Relaxed structures: SnIn2Se4

The Sn and In atoms of SnIn2Se4 were arranged in different patterns on the sites that they share. All patterns used one cell of 14 atoms with 6 of these sites, and the atoms and the lattice relaxed.

SnIn2Se4 (R-3m), R-3m order with 40% unlike pairs, relaxed in r2SCAN+rVV10 (VASP):
{"group": "R-3m", "cell": {"a": 4.033, "c": 38.741}, "sites": [["In", "6c", 0, 0, 0.4274], ["Se", "6c", 0, 0, 0.1275], ["Se", "6c", 0, 0, 0.2868], ["Sn", "3a", 0, 0, 0]]}

SnIn2Se4 (R-3m), R-3m order with 40% unlike pairs, relaxed in rev-vdW-DF2 (VASP):
{"group": "R-3m", "cell": {"a": 4.065, "c": 38.424}, "sites": [["In", "6c", 0, 0, 0.4284], ["Se", "6c", 0, 0, 0.1295], ["Se", "6c", 0, 0, 0.2864], ["Sn", "3a", 0, 0, 0]]}

SnIn2Se4 (R3m), R3m order with 30% unlike pairs, relaxed in rev-vdW-DF2 (VASP):
{"group": "R3m", "cell": {"a": 4.05, "c": 77.088}, "sites": [["In", "3a", 0, 0, 0.2861], ["In", "3a", 0, 0, 0.4995], ["In", "3a", 0, 0, 0.7145], ["In", "3a", 0, 0, 0.7858], ["Se", "3a", 0, 0, 0.0651], ["Se", "3a", 0, 0, 0.1441], ["Se", "3a", 0, 0, 0.3572], ["Se", "3a", 0, 0, 0.4354], ["Se", "3a", 0, 0, 0.5667], ["Se", "3a", 0, 0, 0.6435], ["Se", "3a", 0, 0, 0.852], ["Se", "3a", 0, 0, 0.9355], ["Sn", "3a", 0, 0, 0.0003], ["Sn", "3a", 0, 0, 0.2142]]}

SnIn2Se4 (R-3m), R-3m order with 20% unlike pairs, relaxed in r2SCAN+rVV10 (VASP):
{"group": "R-3m", "cell": {"a": 4.001, "c": 78.045}, "sites": [["In", "3a", 0, 0, 0], ["In", "3b", 0, 0, 0.5], ["In", "6c", 0, 0, 0.2874], ["Se", "6c", 0, 0, 0.0626], ["Se", "6c", 0, 0, 0.1468], ["Se", "6c", 0, 0, 0.3543], ["Se", "6c", 0, 0, 0.4338], ["Sn", "6c", 0, 0, 0.214]]}

SnIn2Se4 (R-3m), R-3m order with 20% unlike pairs, relaxed in rev-vdW-DF2 (VASP):
{"group": "R-3m", "cell": {"a": 4.036, "c": 77.369}, "sites": [["In", "3a", 0, 0, 0], ["In", "3b", 0, 0, 0.5], ["In", "6c", 0, 0, 0.2868], ["Se", "6c", 0, 0, 0.0637], ["Se", "6c", 0, 0, 0.1464], ["Se", "6c", 0, 0, 0.3546], ["Se", "6c", 0, 0, 0.4328], ["Sn", "6c", 0, 0, 0.2145]]}

SnIn2Se4 (R3m), R3m order with 10% unlike pairs, relaxed in r2SCAN+rVV10 (VASP):
{"group": "R3m", "cell": {"a": 4.004, "c": 77.914}, "sites": [["In", "3a", 0, 0, 0.2121], ["In", "3a", 0, 0, 0.4994], ["In", "3a", 0, 0, 0.7146], ["In", "3a", 0, 0, 0.7866], ["Se", "3a", 0, 0, 0.0651], ["Se", "3a", 0, 0, 0.1452], ["Se", "3a", 0, 0, 0.3581], ["Se", "3a", 0, 0, 0.4368], ["Se", "3a", 0, 0, 0.5621], ["Se", "3a", 0, 0, 0.6465], ["Se", "3a", 0, 0, 0.8537], ["Se", "3a", 0, 0, 0.9332], ["Sn", "3a", 0, 0, 0.0009], ["Sn", "3a", 0, 0, 0.2856]]}

SnIn2Se4 (R3m), R3m order with 10% unlike pairs, relaxed in rev-vdW-DF2 (VASP):
{"group": "R3m", "cell": {"a": 4.038, "c": 77.294}, "sites": [["In", "3a", 0, 0, 0.2138], ["In", "3a", 0, 0, 0.285], ["In", "3a", 0, 0, 0.5005], ["In", "3a", 0, 0, 0.7872], ["Se", "3a", 0, 0, 0.0678], ["Se", "3a", 0, 0, 0.1458], ["Se", "3a", 0, 0, 0.3541], ["Se", "3a", 0, 0, 0.4367], ["Se", "3a", 0, 0, 0.5641], ["Se", "3a", 0, 0, 0.6417], ["Se", "3a", 0, 0, 0.8551], ["Se", "3a", 0, 0, 0.9341], ["Sn", "3a", 0, 0, 0.715], ["Sn", "3a", 0, 0, 0.9992]]}
